Relaxed structures: Ni(001) on PbWO4(001) (scheelite structure)

The metal film is strained to fit the substrate, and the learned potential PET-MAD placed it. DFT then relaxed the substrate's upper half and the film's two nearest planes, with the rest of the film rigid.

The substrate's slab alone (32 O, 8 Pb and 8 W atoms), relaxed in r2SCAN+rVV10:
48
Lattice="5.4524 5.4524 0 -5.4524 5.4524 0 0 0 28.5225" pbc="T T F"
O -0.926 1.806 5.535
O 0.745 4.11 5.5
O -0.926 7.258 5.535
O 0.745 9.562 5.5
W 0.048 2.879 6.525
Pb -2.641 5.586 6.462
Pb 2.811 5.586 6.462
W 0.048 8.331 6.525
O 1.441 1.945 7.264
O 1.441 7.398 7.264
O -1.116 3.741 7.633
O -1.116 9.194 7.633
O -1.188 6.348 8.341
O 4.264 6.348 8.341
O -4.071 4.74 8.387
O 1.381 4.74 8.387
W -5.432 5.449 9.331
W 0.021 5.449 9.331
Pb -2.675 2.765 9.351
Pb -2.675 8.217 9.351
O 0.785 1.264 10.332
O -0.785 4.189 10.332
O 0.785 6.716 10.332
O -0.785 9.641 10.332
O -3.48 4.24 11.413
O 1.975 4.246 11.421
O -1.964 6.676 11.411
O 3.495 6.674 11.423
Pb 0.014 2.735 12.358
Pb 0.013 8.185 12.356
W -2.718 5.458 12.455
W 2.738 5.459 12.467
O -1.407 4.623 13.384
O 4.045 4.615 13.396
O -4.017 6.304 13.39
O 1.438 6.314 13.398
O -1.44 1.796 14.244
O 1.472 3.683 14.23
O -1.429 7.253 14.248
O 1.461 9.126 14.224
W 2.75 2.753 15.163
W 2.721 8.175 15.159
Pb -5.433 5.468 15.251
Pb 0.003 5.459 15.252
O -1.891 3.85 16.193
O 3.6 3.88 16.194
O -3.558 7.088 16.197
O 1.861 7.053 16.188

The substrate's slab alone (32 O, 8 Pb and 8 W atoms), relaxed in r2SCAN+rVV10:
48
Lattice="5.4524 5.4524 0 -5.4524 5.4524 0 0 0 28.5225" pbc="T T F"
O -0.926 1.806 5.535
O 0.745 4.11 5.5
O -0.926 7.258 5.535
O 0.745 9.562 5.5
W 0.048 2.879 6.525
Pb -2.641 5.586 6.462
Pb 2.811 5.586 6.462
W 0.048 8.331 6.525
O 1.441 1.945 7.264
O 1.441 7.398 7.264
O -1.116 3.741 7.633
O -1.116 9.194 7.633
O -1.188 6.348 8.341
O 4.264 6.348 8.341
O -4.071 4.74 8.387
O 1.381 4.74 8.387
W -5.432 5.449 9.331
W 0.021 5.449 9.331
Pb -2.675 2.765 9.351
Pb -2.675 8.217 9.351
O 0.785 1.264 10.332
O -0.785 4.189 10.332
O 0.785 6.716 10.332
O -0.785 9.641 10.332
O -3.488 4.238 11.387
O 1.965 4.238 11.387
O -1.979 6.665 11.445
O 3.474 6.665 11.445
Pb 0.038 2.748 12.35
Pb 0.038 8.201 12.35
W -2.727 5.43 12.467
W 2.726 5.43 12.467
O -1.356 4.669 13.376
O 4.097 4.669 13.376
O -3.976 6.35 13.409
O 1.477 6.35 13.409
O 1.582 3.751 14.092
O 1.581 9.204 14.092
O -1.336 1.883 14.386
O -1.336 7.336 14.386
W -2.69 2.847 15.162
W 2.762 2.847 15.162
Pb 0.061 0.1 15.258
Pb 0.061 5.552 15.258
O -1.952 4.034 16.206
O 3.501 4.034 16.206
O -3.647 7.234 16.169
O 1.805 7.234 16.169

The strained film alone (36 Ni atoms), relaxed in r2SCAN+rVV10:
36
Lattice="5.4524 5.4524 0 -5.4524 5.4524 0 0 0 28.5225" pbc="T T F"
Ni 0.187 1.311 18.648
Ni -1.631 3.128 18.648
Ni 2.004 3.128 18.648
Ni -3.448 4.946 18.648
Ni 0.186 4.946 18.648
Ni 3.821 4.946 18.648
Ni -1.631 6.763 18.648
Ni 2.004 6.763 18.648
Ni 0.186 8.581 18.648
Ni 0.186 3.128 20.202
Ni -1.631 4.946 20.202
Ni 2.004 4.946 20.201
Ni -3.449 6.763 20.202
Ni 0.186 6.763 20.202
Ni 3.821 6.763 20.202
Ni -1.631 8.581 20.202
Ni 2.004 8.581 20.202
Ni 0.186 10.398 20.202
Ni 0.185 1.309 21.867
Ni -1.633 3.126 21.867
Ni 2.002 3.126 21.867
Ni -3.45 4.944 21.867
Ni 0.185 4.944 21.867
Ni 3.819 4.944 21.867
Ni -1.633 6.761 21.867
Ni 2.002 6.761 21.867
Ni 0.185 8.579 21.867
Ni 0.185 3.126 23.6
Ni -1.633 4.944 23.6
Ni 2.002 4.944 23.6
Ni -3.45 6.761 23.6
Ni 0.184 6.761 23.6
Ni 3.819 6.761 23.6
Ni -1.633 8.579 23.6
Ni 2.002 8.579 23.6
Ni 0.185 10.396 23.6
